Relaxed surfaces of TiAl3W2MnFe5 (I-4m2)

Miller indices refer to the conventional cell with roughly a = 4.1 Å, c = 17.4 Å. A slab's termination, or an adsorbate's site, needn't be the most stable one. Unless it was free, the lattice is the bulk crystal's, which may come from another functional.

A (001) slab (6 Al, 10 Fe, 2 Mn, 2 Ti and 4 W atoms), relaxed in r2SCAN with the first 12 atoms held:
24
Lattice="4.0967 0 0 0 4.0967 0 0 0 30.6497" pbc="T T F"
Fe 2.048 0 11.712
Mn 0 2.048 11.712
W 0 0 13.173
Al 2.048 2.048 13.172
Fe 2.048 0 14.583
Fe 0 2.048 14.595
Al 0 0 16.054
Ti 2.048 2.048 16.054
Fe 2.048 0 17.513
Fe 0 2.048 17.526
W 0 0 18.936
Al 2.048 2.048 18.937
Ti 0 0 7.382
Al 2.048 2.048 7.367
Fe 2.048 0 8.809
Fe 0 2.048 8.795
Al 0 0 10.255
W 2.048 2.048 10.275
Mn 2.048 0 20.373
Fe 0 2.048 20.363
Al 0 0 21.84
W 2.048 2.048 21.894
Fe 2.048 0 23.128
Fe 0 2.048 23.131

A (116) slab (15 Al, 25 Fe, 5 Mn, 5 Ti and 10 W atoms), relaxed in r2SCAN:
60
Lattice="5.7936 0 0 0 12.2857 0 0 0 22.9649" pbc="T T F"
Al 0.004 6.137 7.219
Al 0.014 10.23 7.245
Al 0.002 2.035 7.325
Ti 2.899 1.997 7.412
W 2.866 6.138 7.445
Mn 4.358 8.192 7.427
Fe 1.417 4.12 7.487
Fe 4.383 4.118 7.491
Fe 1.43 8.184 7.479
W 2.901 10.264 7.466
Fe 1.403 12.245 7.495
Fe 4.396 12.241 7.494
Fe 1.459 2.047 9.447
Fe 4.334 2.041 9.44
Al 2.901 4.064 9.427
W 5.79 4.077 9.405
Mn 1.461 6.133 9.414
Fe 4.337 6.142 9.412
W 0.001 8.194 9.402
Al 2.898 8.196 9.447
Fe 1.456 10.222 9.413
Fe 4.333 10.219 9.413
Ti 0.001 12.269 9.429
Al 2.898 12.283 9.453
Fe 1.448 -0.001 11.505
Fe 4.342 0.003 11.506
W 2.896 2.029 11.478
Al 5.792 2.026 11.475
Fe 1.452 4.085 11.482
Mn 4.343 4.085 11.482
W 2.896 6.141 11.487
Al 5.792 6.144 11.49
Fe 1.448 8.171 11.459
Fe 4.342 8.167 11.459
Al 0 10.228 11.482
Ti 2.896 10.228 11.482
Al 2.901 4.107 13.538
Fe 1.459 6.124 13.518
Fe 4.334 6.13 13.525
Ti 0.001 8.187 13.536
Al 2.898 8.173 13.512
Al 2.898 12.26 13.518
Mn 1.461 2.038 13.551
Fe 4.337 2.028 13.553
W 5.79 4.094 13.56
Fe 1.456 10.235 13.552
Fe 4.333 10.237 13.552
W 0.001 12.262 13.563
W 2.866 2.033 15.52
Fe 1.417 4.051 15.478
Fe 4.383 4.052 15.474
Fe 1.403 8.211 15.47
Fe 4.396 8.215 15.471
W 2.901 10.192 15.499
Fe 1.43 12.273 15.486
Mn 4.358 12.264 15.538
Al 0.002 6.135 15.64
Ti 2.899 6.173 15.553
Al 0.004 2.034 15.746
Al 0.014 10.226 15.72

A (100) slab (15 Al, 25 Fe, 5 Mn, 5 Ti and 10 W atoms), relaxed in r2SCAN:
60
Lattice="4.0967 0 0 0 17.3686 0 0 0 22.9334" pbc="T T F"
Al 0 8.693 7.234
Al 0 14.431 7.24
Al 0 2.914 7.253
Mn 2.048 4.342 7.418
W 0 5.849 7.432
W 0 11.555 7.447
Ti 0 17.362 7.395
Fe 2.048 1.526 7.485
Fe 2.048 7.277 7.455
Fe 2.048 10.102 7.467
Fe 2.048 13.006 7.466
Fe 2.048 15.847 7.477
Fe 0 1.469 9.405
W 2.048 2.888 9.392
Fe 0 4.372 9.4
Al 2.048 5.809 9.423
Fe 0 7.215 9.412
Ti 2.048 8.686 9.412
Fe 0 10.142 9.408
Al 2.048 11.553 9.433
Mn 0 12.995 9.407
W 2.048 14.479 9.383
Fe 0 15.909 9.406
Al 2.048 17.366 9.42
Ti 0 -0.001 11.467
Fe 2.048 1.468 11.467
Al 0 2.885 11.467
Mn 2.048 4.355 11.467
W 0 5.8 11.467
Fe 2.048 7.229 11.467
Al 0 8.686 11.467
Fe 2.048 10.148 11.467
W 0 11.571 11.467
Fe 2.048 13.009 11.467
Al 0 14.487 11.467
Fe 2.048 15.899 11.467
Fe 0 1.469 13.528
W 2.048 2.888 13.541
Fe 0 4.372 13.534
Al 2.048 5.809 13.51
Fe 0 7.215 13.522
Ti 2.048 8.686 13.522
Fe 0 10.142 13.526
Al 2.048 11.553 13.501
Mn 0 12.995 13.527
Fe 0 15.909 13.528
Al 2.048 17.366 13.513
W 2.048 14.479 13.55
Fe 2.048 1.526 15.449
Mn 2.048 4.342 15.515
W 0 5.849 15.502
Fe 2.048 7.277 15.479
Fe 2.048 10.102 15.466
W 0 11.555 15.487
Fe 2.048 13.006 15.467
Fe 2.048 15.847 15.456
Ti 0 17.362 15.538
Al 0 2.914 15.68
Al 0 8.693 15.699
Al 0 14.431 15.693

A (101) slab (9 Al, 15 Fe, 3 Mn, 3 Ti and 6 W atoms), relaxed in r2SCAN with the first 14 atoms held:
36
Lattice="4.0967 0 0 -2.0483 8.9226 0 0 0 26.364" pbc="T T F"
Fe 0 6.55 11.019
Ti 2.048 7.982 11.357
Fe 2.048 0.479 11.692
Al 0 1.865 12.019
Mn 2.048 3.286 12.354
W 0 4.707 12.689
Fe 2.048 6.092 13.016
Al 0 7.512 13.351
Fe 0 0.022 13.689
W 2.048 1.394 14.012
Fe 0 2.815 14.348
Al 2.048 4.236 14.683
Fe 0 5.609 15.007
Ti 2.048 7.042 15.345
Ti -0.001 0.064 7.512
Fe 2.048 1.49 7.868
Al 0 2.897 7.897
Mn 2.048 4.21 8.4
W 0 5.675 8.741
Fe 2.048 7.016 9.063
Al 0 8.42 9.319
Fe 0 0.945 9.675
W 2.048 2.359 10.014
Fe 0 3.784 10.346
Al 2.048 5.175 10.699
Fe 0 8.461 15.686
Al 0 0.918 15.988
Mn 2.048 2.3 16.333
W 0 3.787 16.717
Fe 2.048 5.166 17.011
Al 0 6.571 17.395
Fe 2.048 7.993 17.587
W 2.048 0.49 17.912
Fe 0 1.868 18.246
Al 2.048 3.19 18.73
Fe 0 4.494 18.844

A (103) slab (12 Al, 20 Fe, 4 Mn, 4 Ti and 8 W atoms), relaxed in r2SCAN with the first 18 atoms held:
48
Lattice="4.0967 0 0 -2.0483 10.6385 0 0 0 27.3023" pbc="T T F"
Fe 2.048 1.166 11.551
Fe 0 4.73 11.564
Fe 2.048 8.267 11.558
Al 0 2.356 12.394
Al 2.048 5.893 12.387
Al 0 9.459 12.401
Fe 2.048 3.558 13.244
Mn 0 7.084 13.23
Fe 2.048 10.61 13.216
Ti 2.048 1.173 14.066
W 0 4.709 14.058
W 2.048 8.276 14.074
Fe 0 2.364 14.909
Fe 2.048 5.901 14.902
Fe 0 9.438 14.895
Al 2.048 3.526 15.731
Al 0 7.092 15.745
Al 2.048 10.629 15.738
Ti 2.048 5.894 7.481
W 0 2.403 7.567
W 0 9.441 7.564
Fe 0 0 8.28
Fe 2.048 3.494 8.277
Fe 0 7.135 8.316
Al 2.048 1.181 8.966
Al 0 4.745 8.974
Al 2.048 8.251 8.951
Fe 0 2.348 9.843
Mn 0 9.46 9.848
Fe 2.048 5.91 9.868
Ti 2.048 3.545 10.745
W 0 7.065 10.732
W 0 0.009 10.753
Mn 0 4.719 16.549
Fe 2.048 8.243 16.524
Fe 2.048 1.191 16.556
W 0 2.341 17.429
Ti 0 9.457 17.427
W 2.048 5.9 17.461
Fe 0 7.101 18.24
Fe 0 0.009 18.272
Fe 2.048 3.507 18.275
Al 2.048 8.276 19.015
Al 2.048 1.125 19.063
Al 0 4.764 19.07
Mn 0 2.383 19.736
Fe 2.048 5.928 19.724
Fe 0 9.392 19.681

A (114) slab (30 Al, 50 Fe, 10 Mn, 10 Ti and 20 W atoms), relaxed in r2SCAN:
120
Lattice="5.7936 0 0 0 20.8789 0 0 0 26.7888" pbc="T T F"
Ti 2.907 7.013 7.459
Al 0.005 7.121 7.461
Fe 1.428 5.204 7.902
Fe 4.376 5.203 7.901
Al 0.014 3.177 8.033
Fe 1.494 15.624 8.001
Fe 4.326 15.617 8.002
Al 2.917 13.642 8.075
W 2.899 3.232 8.254
W 0.011 13.758 8.27
Mn 4.347 1.203 8.605
Mn 1.443 11.706 8.621
Fe 1.433 1.204 8.66
Fe 4.346 11.69 8.678
Al 2.897 9.665 8.85
Al 0.001 20.029 8.808
W 5.77 9.71 8.966
W 2.864 20.053 9.019
Fe 1.473 7.664 9.358
Fe 4.324 7.651 9.352
Fe 1.404 18.068 9.392
Fe 4.38 18.072 9.402
Ti 0.003 5.59 9.807
Al 2.898 5.62 9.832
Al 0.003 16.074 9.849
Ti 2.901 16.062 9.799
Fe 1.454 3.583 10.167
Fe 4.333 3.579 10.168
Fe 1.441 14.046 10.203
Fe 4.35 14.049 10.202
W 0 1.597 10.538
Al 2.897 1.603 10.587
Al 0.002 12.066 10.607
W 2.9 12.067 10.552
Fe 1.44 10.023 10.943
Mn 4.363 10.019 10.943
Mn 1.458 20.451 10.943
Fe 4.333 20.458 10.942
W 5.786 18.454 11.343
Al 0.003 8.005 11.366
W 2.896 8.029 11.366
Al 2.895 18.432 11.365
Fe 1.451 6.031 11.817
Fe 4.342 6.04 11.822
Fe 1.442 16.473 11.847
Fe 4.346 16.465 11.842
Ti 2.895 3.999 12.198
Al 5.793 3.999 12.2
Al 2.896 14.45 12.219
Ti 5.792 14.454 12.217
Fe 1.445 1.981 12.567
Fe 4.341 1.976 12.566
Fe 1.446 12.421 12.586
Fe 4.344 12.427 12.588
W 0.001 10.443 12.991
Al 2.896 10.446 12.987
W 2.895 20.87 12.985
Al 5.79 20.871 12.978
Mn 1.449 8.425 13.394
Fe 4.348 8.425 13.394
Fe 1.448 18.864 13.394
Mn 4.341 18.864 13.394
W 0.001 6.407 13.798
Al 2.896 6.404 13.802
W 2.895 16.859 13.804
Al 5.79 16.857 13.81
Fe 1.446 4.429 14.203
Fe 4.344 4.423 14.201
Fe 1.445 14.868 14.222
Fe 4.341 14.874 14.223
Al 2.896 2.4 14.57
Ti 5.792 2.396 14.572
Ti 2.895 12.851 14.59
Al 5.793 12.851 14.589
Fe 1.442 0.377 14.942
Fe 4.346 0.384 14.947
Fe 1.451 10.819 14.972
Fe 4.342 10.81 14.966
Al 0.003 8.845 15.422
W 2.896 8.821 15.423
Al 2.895 19.297 15.424
W 5.786 19.274 15.446
Fe 1.44 6.827 15.846
Mn 4.363 6.831 15.846
Mn 1.458 17.277 15.845
Fe 4.333 17.27 15.847
Al 0.002 4.784 16.182
W 2.9 4.782 16.236
Al 2.897 15.247 16.201
W 0 15.253 16.251
Fe 1.441 2.803 16.586
Fe 4.35 2.8 16.587
Fe 1.454 13.267 16.622
Fe 4.333 13.271 16.621
Al 0.003 0.776 16.94
Ti 2.901 0.788 16.989
Al 2.898 11.23 16.957
Ti 0.003 11.259 16.982
Fe 1.473 9.186 17.431
Fe 4.324 9.198 17.437
Fe 1.404 19.661 17.397
Fe 4.38 19.656 17.386
W 5.77 7.139 17.823
W 2.864 17.676 17.77
Al 2.897 7.185 17.939
Al 0.001 17.7 17.981
Fe 4.346 5.16 18.111
Fe 1.433 15.646 18.129
Mn 1.443 5.144 18.168
Mn 4.347 15.647 18.184
W 0.011 3.092 18.519
W 2.899 13.618 18.535
Al 2.917 3.207 18.714
Fe 1.494 1.226 18.787
Fe 4.326 1.233 18.786
Al 0.014 13.673 18.756
Fe 1.428 11.646 18.887
Fe 4.376 11.647 18.888
Al 0.005 9.729 19.327
Ti 2.907 9.836 19.33

A (112) slab (12 Al, 20 Fe, 4 Mn, 4 Ti and 8 W atoms), relaxed in r2SCAN with the first 16 atoms held:
48
Lattice="5.7936 0 0 0 9.1547 0 0 0 24.8235" pbc="T T F"
Al 0 0.901 11.03
W 2.897 0.9 11.03
Fe 1.448 5.467 11.026
Fe 4.345 5.479 11.03
W 0 3.671 11.954
Al 2.897 3.67 11.954
Fe 1.448 8.247 11.954
Fe 4.345 8.259 11.958
Mn 1.448 1.827 12.866
Fe 4.345 1.827 12.866
Al 0 6.405 12.866
Ti 2.897 6.405 12.866
Fe 1.448 4.563 13.778
Fe 4.345 4.55 13.774
W 0 9.138 13.778
Al 2.897 9.139 13.778
Mn 1.52 3.707 7.499
Fe 4.277 3.651 7.546
Ti 2.901 8.09 7.499
Al 0.002 8.207 7.469
Al 2.886 1.798 8.216
W 5.771 1.951 8.254
Fe 1.414 6.421 8.325
Fe 4.374 6.423 8.316
Fe 1.464 0.029 9.177
Fe 4.328 0.013 9.174
Al 0.001 4.605 9.208
W 2.894 4.613 9.17
Fe 1.44 2.718 10.109
Mn 4.362 2.719 10.106
Al 2.896 7.315 10.131
Ti 5.793 7.315 10.117
W 2.887 2.757 14.721
Al 5.792 2.755 14.678
Fe 1.464 7.363 14.725
Fe 4.33 7.353 14.725
Fe 1.433 0.898 15.639
Al 2.896 5.45 15.607
Ti 0.004 5.487 15.608
Mn 4.358 0.9 15.662
Fe 1.429 3.566 16.506
Fe 4.351 3.574 16.515
W 2.918 8.096 16.582
Al 0.011 8.243 16.609
W 5.757 1.918 17.312
Fe 1.381 6.38 17.255
Fe 4.425 6.371 17.259
Al 2.878 1.842 17.475

A (110) slab (12 Al, 20 Fe, 4 Mn, 4 Ti and 8 W atoms), relaxed in r2SCAN with the first 24 atoms held:
48
Lattice="5.7936 0 0 -2.8968 8.6843 0 0 0 24.8788" pbc="T T F"
Fe 1.448 1.459 10.267
Fe 4.345 1.472 10.267
Fe -1.448 4.342 10.267
Mn 1.448 4.342 10.267
Fe -1.448 7.213 10.267
Fe 1.448 7.225 10.267
Al 0 0 11.715
Ti 2.897 0 11.715
W 0 2.882 11.715
Al 2.897 2.883 11.715
Al 0 5.802 11.715
W 2.897 5.803 11.715
Fe 1.448 1.472 13.164
Fe 4.345 1.459 13.164
Mn -1.448 4.342 13.164
Fe 1.448 4.342 13.164
Fe -1.448 7.225 13.164
Fe 1.448 7.213 13.164
Ti 0 0 14.612
Al 2.897 0 14.612
Al 0 2.883 14.612
W 2.897 2.882 14.612
W 0 5.803 14.612
Al 2.897 5.802 14.612
Mn -1.448 4.342 7.441
Fe 1.442 1.437 7.505
Fe 4.344 1.44 7.518
Fe 1.448 4.342 7.513
Fe -1.447 7.244 7.518
Fe 1.455 7.247 7.505
W 2.894 2.884 8.731
W 0.003 5.8 8.731
Ti 0 0 8.793
Al 2.897 0 8.836
Al -0.003 2.882 8.814
Al 2.9 5.802 8.814
Fe 1.443 1.47 16.112
Fe 4.342 1.474 16.133
Fe -1.448 4.342 16.104
Mn 1.448 4.342 16.104
Fe -1.445 7.21 16.133
Fe 1.454 7.214 16.112
Ti 2.897 0 17.5
W 0.125 2.886 17.464
W 2.772 5.799 17.464
Al 0 0 17.576
Al 2.936 2.929 17.614
Al -0.039 5.755 17.614

A (105) slab (12 Al, 20 Fe, 4 Mn, 4 Ti and 8 W atoms), relaxed in r2SCAN with the first 18 atoms held:
48
Lattice="4.0967 0 0 -2.0483 13.4279 0 0 0 25.1356" pbc="T T F"
Mn 2.048 2.808 10.682
W 2.048 0.301 10.893
Fe 0 11.247 11.132
Al 0 8.741 11.344
Fe 0 6.227 11.546
W 0 3.753 11.796
Fe 0 1.246 12.007
Al 2.048 12.168 12.218
Fe 2.048 9.693 12.467
Ti 2.048 7.179 12.669
Fe 2.048 4.673 12.881
Al 2.048 2.19 13.12
Mn 0 13.112 13.331
W 0 10.605 13.542
Fe 0 8.122 13.782
Al 0 5.616 13.994
Fe 0 3.102 14.196
W 0 0.628 14.445
Ti 0 0.005 7.51
Al 2.048 8.329 7.796
Fe 2.048 10.799 7.824
Mn 2.048 5.872 8.102
W 2.048 3.339 8.407
Fe 2.048 0.908 8.568
Al 0 11.851 8.663
Fe 0 9.372 8.865
W 0 6.882 9.102
Fe 0 4.357 9.328
Al 0 1.881 9.496
Fe 2.048 12.837 9.79
Ti 2.048 10.28 9.993
Fe 2.048 7.779 10.256
Al 2.048 5.334 10.478
Fe 2.048 11.52 14.682
Al 2.048 9.01 14.837
Fe 2.048 6.572 15.06
Ti 2.048 4.063 15.357
Fe 2.048 1.547 15.525
Al 0 12.52 15.855
Mn 0 9.994 16.02
W 0 7.456 16.233
Fe 0 5.004 16.43
Al 0 2.507 16.632
Fe 2.048 13.419 16.717
W 2.048 10.937 16.936
Fe 2.048 8.437 17.141
Fe 2.048 3.536 17.511
Al 2.048 5.982 17.488

A (106) slab (27 Al, 45 Fe, 9 Mn, 9 Ti and 18 W atoms), relaxed in r2SCAN with the first 36 atoms held:
108
Lattice="4.0967 0 0 0 30.0973 0 0 0 24.2362" pbc="T T F"
Al 0 1.668 10.946
Fe 0 4.163 10.927
Ti 0 6.677 10.936
Al 0 11.687 10.926
Fe 0 14.202 10.936
W 0 16.717 10.947
Fe 0 19.204 10.916
Al 0 21.726 10.936
Fe 0 24.241 10.945
W 0 26.735 10.925
Mn 0 29.25 10.936
Fe 0 9.2 10.956
Fe 2.048 2.482 12.098
Al 2.048 5.005 12.118
Fe 2.048 7.519 12.127
W 2.048 10.013 12.107
Mn 2.048 12.529 12.118
Al 2.048 15.044 12.128
Fe 2.048 17.538 12.109
Ti 2.048 20.053 12.118
Fe 2.048 22.575 12.138
Al 2.048 25.062 12.108
Fe 2.048 27.578 12.118
W 2.048 30.093 12.129
Fe 0 0.817 13.291
Ti 0 3.332 13.3
Fe 0 5.854 13.32
Al 0 8.341 13.29
Fe 0 10.856 13.3
W 0 13.372 13.311
Fe 0 15.858 13.28
Al 0 18.38 13.3
Fe 0 20.895 13.31
W 0 23.389 13.289
Mn 0 25.905 13.3
Al 0 28.42 13.31
Al 2.048 1.59 7.354
Al 2.048 11.618 7.396
Al 2.048 21.62 7.362
Fe 2.048 4.091 7.546
Fe 2.048 9.098 7.505
Fe 2.048 14.155 7.55
Mn 2.048 19.158 7.468
Ti 2.048 26.653 7.497
W 2.048 6.617 7.567
W 2.048 16.623 7.557
Fe 2.048 24.059 7.611
Fe 2.048 29.281 7.585
Mn 0 2.523 8.535
Al 0 5.008 8.49
Fe 0 7.485 8.541
Ti 0 9.997 8.523
Al 0 15.01 8.465
Fe 0 17.534 8.544
W 0 20.073 8.533
Fe 0 22.569 8.528
Al 0 25.053 8.539
W 0 30.086 8.511
Fe 0 12.524 8.579
Fe 0 27.564 8.578
W 2.048 3.308 9.729
Fe 2.048 5.851 9.724
W 2.048 13.321 9.717
Mn 2.048 15.884 9.727
Ti 2.048 23.369 9.732
Fe 2.048 25.937 9.746
Fe 2.048 0.821 9.794
Al 2.048 8.368 9.784
Fe 2.048 10.846 9.775
Al 2.048 18.412 9.781
Fe 2.048 20.86 9.772
Al 2.048 28.413 9.767
Al 2.048 21.694 14.435
Al 2.048 1.645 14.452
Fe 2.048 4.167 14.498
W 2.048 6.707 14.513
Mn 2.048 9.195 14.458
Al 2.048 11.699 14.47
Fe 2.048 14.179 14.5
Ti 2.048 16.738 14.502
Fe 2.048 19.237 14.457
Fe 2.048 24.205 14.508
W 2.048 26.774 14.525
Fe 2.048 29.252 14.46
Ti 0 0.012 15.699
Fe 0 2.508 15.688
Al 0 5.007 15.733
Fe 0 7.495 15.662
W 0 10.019 15.743
Fe 0 12.546 15.655
Al 0 15.058 15.697
Fe 0 17.535 15.707
W 0 20.029 15.704
Mn 0 22.575 15.708
Fe 0 27.585 15.67
Al 0 25.094 15.769
Fe 2.048 16.059 16.633
Fe 2.048 0.929 16.74
W 2.048 3.41 16.664
Fe 2.048 10.835 16.659
Ti 2.048 13.467 16.74
Fe 2.048 20.933 16.667
W 2.048 23.433 16.703
Fe 2.048 25.98 16.684
Mn 2.048 5.872 16.755
Al 2.048 28.491 16.849
Al 2.048 8.414 16.868
Al 2.048 18.498 16.864

A (107) slab (15 Al, 25 Fe, 5 Mn, 5 Ti and 10 W atoms), relaxed in r2SCAN with the first 22 atoms held:
60
Lattice="4.0967 0 0 -2.0483 16.7632 0 0 0 25.1539" pbc="T T F"
Fe 2.048 1.757 10.751
Al 2.048 4.24 10.897
Fe 2.048 6.748 11.084
W 2.048 9.257 11.272
Fe 2.048 11.74 11.417
Al 2.048 14.254 11.615
Fe 0 -0.001 11.801
W 0 2.488 11.957
Mn 0 4.996 12.145
Al 0 7.505 12.332
Fe 0 9.994 12.489
Ti 0 12.502 12.676
Fe 0 15.016 12.873
Al 2.048 0.736 13.019
Fe 2.048 3.244 13.206
W 2.048 5.753 13.395
Fe 2.048 8.235 13.539
Al 2.048 10.75 13.737
Fe 2.048 13.258 13.924
W 2.048 15.747 14.079
Mn 0 1.492 14.268
Al 0 4 14.455
Al 0 4.506 7.467
Fe 0 6.975 7.716
W 0 9.413 7.884
Mn 0 11.93 7.976
Al 0 14.392 8.032
Fe 2.048 0.035 8.467
Ti 2.048 2.634 8.485
Fe 2.048 5.17 8.618
Al 2.048 7.709 8.675
Fe 2.048 10.241 8.936
W 2.048 12.773 9.105
Fe 2.048 15.249 9.27
Al 0 0.958 9.463
Fe 0 3.458 9.663
W 0 5.973 9.817
Mn 0 8.511 10
Al 0 11.026 10.231
Fe 0 13.468 10.392
Ti 0 15.97 10.528
Fe 0 6.462 14.645
Ti 0 9.024 14.827
Fe 0 11.525 14.955
Al 0 13.979 15.105
Fe 0 16.486 15.361
W 2.048 2.3 15.532
Fe 2.048 4.756 15.682
Al 2.048 7.263 15.907
Fe 2.048 9.743 16.081
W 2.048 12.229 16.256
Mn 2.048 14.783 16.439
Al 0 0.498 16.661
Fe 0 2.928 16.684
Ti 0 5.551 16.843
Fe 0 8.193 16.903
Al 0 10.618 17.301
Fe 0 13.077 17.278
W 0 15.568 17.491
Fe 2.048 1.375 17.627

A (316) slab (27 Al, 45 Fe, 9 Mn, 9 Ti and 18 W atoms), relaxed in r2SCAN with the first 36 atoms held:
108
Lattice="10.8339 0 0 -4.6375 11.3769 0 0 0 24.2197" pbc="T T F"
Mn 0.77 0.318 10.927
W 3.102 1.261 10.933
Fe 5.405 2.22 10.923
Al 7.736 3.163 10.927
Fe -0.757 4.1 10.937
W 1.535 5.065 10.922
Fe 3.868 6.007 10.927
Al 6.2 6.95 10.932
Fe -2.342 7.914 10.917
Ti 0 8.851 10.927
Fe 2.331 9.794 10.932
Al 4.634 10.752 10.922
Al 5.412 0.003 12.11
Fe 7.754 0.94 12.12
W 10.046 1.905 12.104
Fe 1.544 2.847 12.11
Al 3.876 3.79 12.115
Fe 6.169 4.754 12.1
Ti 8.51 5.691 12.11
Fe 0.008 6.634 12.115
Al 2.311 7.593 12.105
Mn 4.642 8.535 12.11
W -3.859 9.478 12.115
Fe -1.557 10.436 12.105
Al 1.552 0.63 13.297
Fe 3.845 1.594 13.282
Ti 6.187 2.531 13.292
Fe 8.518 3.474 13.297
Al -0.013 4.433 13.287
Mn 2.319 5.375 13.292
W 4.651 6.318 13.298
Fe 6.954 7.277 13.288
Al -1.549 8.22 13.292
Fe 0.792 9.157 13.302
W 3.084 10.121 13.287
Fe 5.417 11.064 13.292
Al 5.541 8.92 7.332
Al 8.585 1.262 7.395
Al 7.001 5.096 7.35
Mn -2.986 9.857 7.448
Fe 0.057 2.14 7.526
W 2.402 3.225 7.543
Fe 4.681 4.173 7.545
Ti 0.783 6.955 7.491
W -0.637 10.762 7.544
Fe 6.252 0.302 7.562
Fe -1.612 6.058 7.552
Fe 3.3 7.952 7.557
W 0.003 0.005 8.519
Fe 2.349 0.95 8.529
Al 4.675 1.907 8.458
Fe 6.953 2.849 8.542
Ti 9.282 3.799 8.51
Al 3.071 5.716 8.488
Mn 5.384 6.654 8.522
W 7.741 7.584 8.51
Fe -0.776 8.569 8.545
Al 1.583 9.453 8.51
Fe 3.896 10.415 8.549
Fe 0.807 4.726 8.566
Ti 6.987 0.65 9.725
Mn 3.076 3.464 9.711
W 5.461 4.431 9.708
Fe 1.539 7.254 9.719
W 3.892 8.238 9.725
Fe -0.011 11.071 9.731
Fe 9.301 1.592 9.773
Al 0.744 2.523 9.762
Fe 7.74 5.376 9.761
Al -0.789 6.322 9.771
Fe 6.208 9.172 9.78
Al -2.322 10.104 9.766
Al 8.509 1.28 14.441
Mn -0.011 2.209 14.447
Al 6.974 5.056 14.442
Fe 6.206 0.318 14.502
W 2.295 3.154 14.512
Fe 4.657 4.125 14.499
Fe -1.552 6.005 14.457
W 0.727 6.946 14.505
Fe 3.098 7.913 14.491
Al 5.44 8.858 14.456
Fe -3.119 9.796 14.452
Ti -0.798 10.73 14.49
Fe 5.381 6.652 15.65
W -0.004 0.02 15.727
Fe 2.311 0.951 15.678
Al 4.615 1.919 15.698
Fe 6.968 2.811 15.679
W 9.281 3.786 15.707
Fe 0.77 4.753 15.657
Al 3.103 5.652 15.731
Ti 7.733 7.576 15.704
Fe -0.749 8.534 15.684
Mn 3.839 10.437 15.703
Al 1.511 9.481 15.752
W 6.833 0.614 16.681
Fe 9.242 1.563 16.676
Fe 2.944 3.404 16.665
Ti 5.4 4.399 16.725
Fe 7.791 5.329 16.65
Mn 1.501 7.222 16.733
W 3.791 8.176 16.678
Fe 6.079 9.213 16.716
Fe -0.093 11.068 16.659
Al -2.406 10.105 16.83
Al 0.677 2.496 16.886
Al -0.837 6.278 16.854

A (102) slab (18 Al, 30 Fe, 6 Mn, 6 Ti and 12 W atoms), relaxed in r2SCAN with the first 28 atoms held:
72
Lattice="4.0967 0 0 0 19.2041 0 0 0 27.0852" pbc="T T F"
W 0 3.5 11.698
Fe 0 8.3 11.698
Al 0 13.101 11.698
Fe 0 17.913 11.703
Fe 2.048 4.787 12.305
Al 2.048 9.587 12.305
Fe 2.048 14.377 12.3
W 2.048 19.188 12.305
Fe 0 1.305 12.928
Al 0 6.106 12.928
Mn 0 10.907 12.928
Ti 0 15.708 12.928
Al 2.048 2.625 13.55
Fe 2.048 7.437 13.556
W 2.048 12.228 13.551
Fe 2.048 17.028 13.55
Fe 0 3.901 14.152
W 0 8.713 14.157
Fe 0 13.515 14.158
Al 0 18.316 14.158
Mn 2.048 0.431 14.78
Ti 2.048 5.232 14.78
Fe 2.048 10.034 14.78
Al 2.048 14.835 14.78
W 0 1.752 15.403
Fe 0 6.552 15.403
Al 0 11.353 15.403
Fe 0 16.166 15.408
Mn 2.048 3.873 7.489
Fe 0 0.807 8.023
W 0 5.289 8.141
W 2.048 1.78 8.724
Fe 2.048 6.553 8.708
Al 0 7.958 9.121
Fe 0 3.126 9.218
Mn 0 12.75 9.273
Ti 0 17.4 9.317
Fe 2.048 18.785 9.834
Al 2.048 4.403 9.877
Fe 2.048 9.171 9.894
W 2.048 13.993 9.963
Fe 0 5.682 10.45
Al 0 0.857 10.453
W 0 10.477 10.475
Fe 0 15.234 10.479
Fe 2.048 11.792 11.017
Al 2.048 16.574 11.009
Mn 2.048 2.199 11.101
Ti 2.048 7.025 11.077
Fe 2.048 3.042 16.009
Al 2.048 7.823 16.006
Fe 2.048 12.625 15.973
W 2.048 17.463 16.117
Al 0 4.366 16.614
Mn 0 9.158 16.588
Fe 0 18.799 16.584
Ti 0 13.979 16.707
Fe 2.048 5.653 17.211
W 2.048 10.474 17.248
Fe 2.048 15.277 17.165
Al 2.048 0.774 17.343
Fe 0 2.131 17.718
Al 0 16.578 17.814
W 0 6.994 17.935
Fe 0 11.703 17.901
Ti 2.048 3.47 18.411
Fe 2.048 8.289 18.404
Al 2.048 13.126 18.449
Fe 0 4.858 18.965
Al 0 9.478 19.169
Fe 2.048 10.858 19.457
Al 2.048 6.122 19.631
